Relaxed structures from a DFT study of gaseous Zr(NH2)(NMe2); name: amido(dimethylamido)zirconium

They can include metastable forms and fragments. An ion may have rearranged or come apart. Learned potentials proposed many of the starting structures.

The neutral form of Zr(NH2)(NMe2) (2 C, 8 H, 2 N and 1 Zr atoms, singlet), relaxed in ωB97X-D3(BJ):
13
pbc="F F F"
Zr 0.358 -1.241 1.062
N 2.039 -2.246 0.57
H 2.355 -3.032 1.134
H 2.695 -2.128 -0.191
C 0.02 1.028 -1.16
N -0.384 0.309 0.028
C -1.615 0.813 0.621
H -0.746 0.962 -1.956
H 0.957 0.606 -1.557
H 0.195 2.101 -0.948
H -1.885 0.224 1.524
H -2.472 0.74 -0.074
H -1.517 1.865 0.948

The cation of Zr(NH2)(NMe2) (2 C, 8 H, 2 N and 1 Zr atoms, charge +1, doublet), relaxed in ωB97X-D3(BJ):
13
pbc="F F F"
Zr 0.288 -1.401 0.997
N 2.09 -1.827 0.315
H 2.863 -2.153 0.891
H 2.444 -1.682 -0.626
C -0.192 0.824 -1.23
N -0.415 0.114 0.022
C -1.459 0.671 0.884
H -1.113 0.835 -1.836
H 0.601 0.326 -1.805
H 0.115 1.864 -1.033
H -1.549 0.082 1.829
H -2.447 0.645 0.396
H -1.228 1.702 1.196

The anion of Zr(NH2)(NMe2) (2 C, 8 H, 2 N and 1 Zr atoms, charge -1, doublet), relaxed in ωB97X-D3(BJ):
13
pbc="F F F"
Zr 0.435 -1.487 0.536
N 2.272 -2.341 0.139
H 2.406 -3.272 0.538
H 3.113 -2.085 -0.358
C 0.014 1.464 -0.722
N -0.433 0.328 0.032
C -1.773 0.484 0.547
H -0.63 1.666 -1.608
H 1.04 1.294 -1.091
H 0.028 2.399 -0.116
H -2.073 -0.417 1.121
H -2.529 0.616 -0.258
H -1.868 1.349 1.241
